Relaxed surfaces of Cd4BaGe2 (P42/mnm)

Miller indices refer to the conventional cell with roughly a = 8.4 Å, c = 4.7 Å. A slab's termination, or an adsorbate's site, needn't be the most stable one. Unless it was free, the lattice is the bulk crystal's, which may come from another functional.

A (221) slab (10 Ba, 40 Cd and 20 Ge atoms), relaxed in r2SCAN with the first 23 atoms held:
70
Lattice="12.314 0 0 6.157 10.922 0 0 0 28.1546" pbc="T T F"
Cd 3.594 2.85 11.726
Cd 8.72 2.85 11.726
Cd 10.761 10.759 12.14
Cd 13.867 10.759 12.14
Ge 6.157 2.235 12.626
Ba 12.314 7.451 12.985
Ge 12.314 1.745 13.344
Cd 10.761 4.144 13.831
Cd 13.867 4.144 13.831
Cd 2.563 1.13 14.245
Cd 9.751 1.13 14.245
Cd 8.72 6.576 14.269
Cd 15.908 6.576 14.269
Ba 6.157 9.314 14.257
Ge 9.67 9.314 14.257
Ge 14.958 9.314 14.257
Cd 4.604 3.562 14.683
Cd 7.71 3.562 14.683
Ge 6.157 5.961 15.169
Ba 6.157 0.255 15.528
Ge 12.314 5.471 15.887
Cd 10.761 7.869 16.374
Cd 13.867 7.869 16.374
Ba 12.314 0.036 8.032
Ge 6.157 5.326 8.04
Cd 4.546 7.537 8.812
Cd 7.768 7.537 8.812
Ba 6.157 1.87 8.998
Cd 9.649 10.06 9.148
Cd 14.979 10.06 9.148
Ge 2.612 1.823 9.172
Ge 9.702 1.823 9.172
Cd 3.708 4.61 9.24
Cd 8.606 4.61 9.24
Cd 10.692 7.219 9.639
Cd 13.936 7.219 9.639
Ge 12.314 9.53 9.932
Ba 12.314 3.767 10.363
Ge 6.157 9.035 10.78
Cd 1.566 0.493 11.361
Cd 10.748 0.493 11.361
Ge 9.687 5.617 11.714
Ge 14.941 5.617 11.714
Ba 6.157 5.569 11.782
Cd 8.651 8.355 11.793
Cd 15.977 8.355 11.793
Ba 12.314 2.148 16.742
Cd 8.648 10.311 16.702
Cd 15.98 10.311 16.702
Ge 3.533 2.132 16.776
Ge 8.781 2.132 16.776
Cd 9.809 4.823 16.791
Cd 14.818 4.823 16.791
Cd 4.681 7.271 17.234
Cd 7.633 7.271 17.234
Ge 6.157 9.639 17.73
Ba 6.157 4.039 18.244
Ge 12.314 9.187 18.584
Cd 4.487 0.543 18.892
Cd 7.827 0.543 18.892
Ge 3.367 5.946 19.163
Ge 8.947 5.946 19.163
Cd 2.436 3.086 19.302
Cd 9.878 3.086 19.302
Cd 9.631 8.632 19.294
Cd 14.997 8.632 19.294
Ba 12.314 5.878 19.595
Cd 1.558 0.151 19.688
Cd 10.756 0.151 19.688
Ge 12.314 2.407 20.479

A (101) slab (6 Ba, 24 Cd and 12 Ge atoms), relaxed in r2SCAN with the first 14 atoms held:
42
Lattice="8.7073 0 0 0 9.8063 0 0 0 27.2838" pbc="T T F"
Ge 6.838 1.452 11.905
Ge 6.223 6.355 11.905
Cd 0.714 0.528 12.384
Cd 3.64 5.431 12.384
Ba 0 4.15 13.048
Ba 4.354 9.053 13.048
Cd 5.067 2.868 13.712
Cd 7.994 7.771 13.712
Ge 2.484 1.944 14.19
Ge 1.869 6.847 14.19
Cd 7.264 0.918 14.722
Cd 5.797 5.821 14.722
Cd 2.911 4.553 15.379
Cd 1.443 9.456 15.379
Ge 5.825 3.226 8.071
Ge 7.236 8.129 8.071
Cd 3.387 3.597 8.668
Cd 0.966 8.5 8.668
Ba 8.664 1.996 8.945
Ba 4.396 6.899 8.945
Cd 5.25 0.825 9.368
Cd 7.811 5.728 9.368
Ge 1.588 4.823 10.132
Ge 2.766 9.726 10.132
Cd 5.853 3.808 10.778
Cd 7.208 8.711 10.778
Cd 2.781 2.507 11.437
Cd 1.573 7.41 11.437
Ge 6.721 3.526 15.915
Ge 6.34 8.429 15.915
Cd 0.645 2.692 16.172
Cd 3.708 7.595 16.172
Ba 4.426 1.258 17.193
Ba 8.635 6.161 17.193
Ge 2.533 4.021 18.147
Ge 1.821 8.924 18.147
Cd 5.271 4.623 18.277
Cd 7.789 9.526 18.277
Cd 7.378 2.708 18.794
Cd 5.683 7.611 18.794
Cd 1.383 1.673 18.892
Cd 2.97 6.576 18.892

A (201) slab (8 Ba, 32 Cd and 16 Ge atoms), relaxed in r2SCAN with the first 22 atoms held:
56
Lattice="8.7073 0 0 0 12.5379 0 0 0 27.8198" pbc="T T F"
Ba 0 9.736 11.56
Ge 1.869 0.119 11.782
Cd 1.443 2.972 12.074
Cd 0.714 6.092 12.088
Cd 5.067 8.734 12.599
Cd 5.797 11.855 12.613
Ge 6.223 2.169 12.906
Ba 4.354 5.09 13.127
Ge 2.484 8.011 13.348
Cd 2.911 10.863 13.64
Cd 3.64 1.446 13.655
Cd 7.994 4.088 14.165
Cd 7.264 7.209 14.179
Ge 6.838 10.061 14.472
Ba 0 0.444 14.693
Ge 1.869 3.365 14.914
Cd 1.443 6.217 15.207
Cd 0.714 9.338 15.221
Cd 5.797 2.562 15.746
Cd 5.067 11.98 15.731
Ge 6.223 5.415 16.038
Ba 4.354 8.336 16.259
Cd 7.195 0.904 8.236
Ge 1.701 9.504 8.227
Ge 6.865 3.584 8.324
Cd 7.834 10.232 8.309
Ba 8.647 6.435 8.354
Cd 1.186 12.378 8.798
Cd 0.761 2.858 8.951
Cd 5.045 5.515 9.435
Cd 5.621 8.565 9.58
Ge 5.949 11.468 9.775
Ba 4.26 1.901 9.905
Ge 2.415 4.796 10.13
Cd 3.336 10.808 10.072
Cd 2.812 7.753 10.225
Cd 7.265 3.954 11.056
Cd 7.969 0.802 11.204
Ge 6.872 6.787 11.357
Ge 2.518 11.285 16.463
Cd 3.616 4.732 16.615
Cd 2.911 1.58 16.764
Cd 7.165 10.319 17.594
Ge 6.769 0.738 17.69
Cd 7.689 7.264 17.748
Ba 8.613 3.633 17.915
Ge 1.596 6.604 18.045
Cd 1.267 9.506 18.239
Cd 0.691 0.019 18.385
Cd 5.114 2.676 18.869
Cd 5.539 5.694 19.021
Ge 2.512 1.95 19.496
Cd 3.48 7.84 19.511
Ba 4.293 11.637 19.465
Cd 2.841 4.631 19.584
Ge 6.055 8.568 19.592
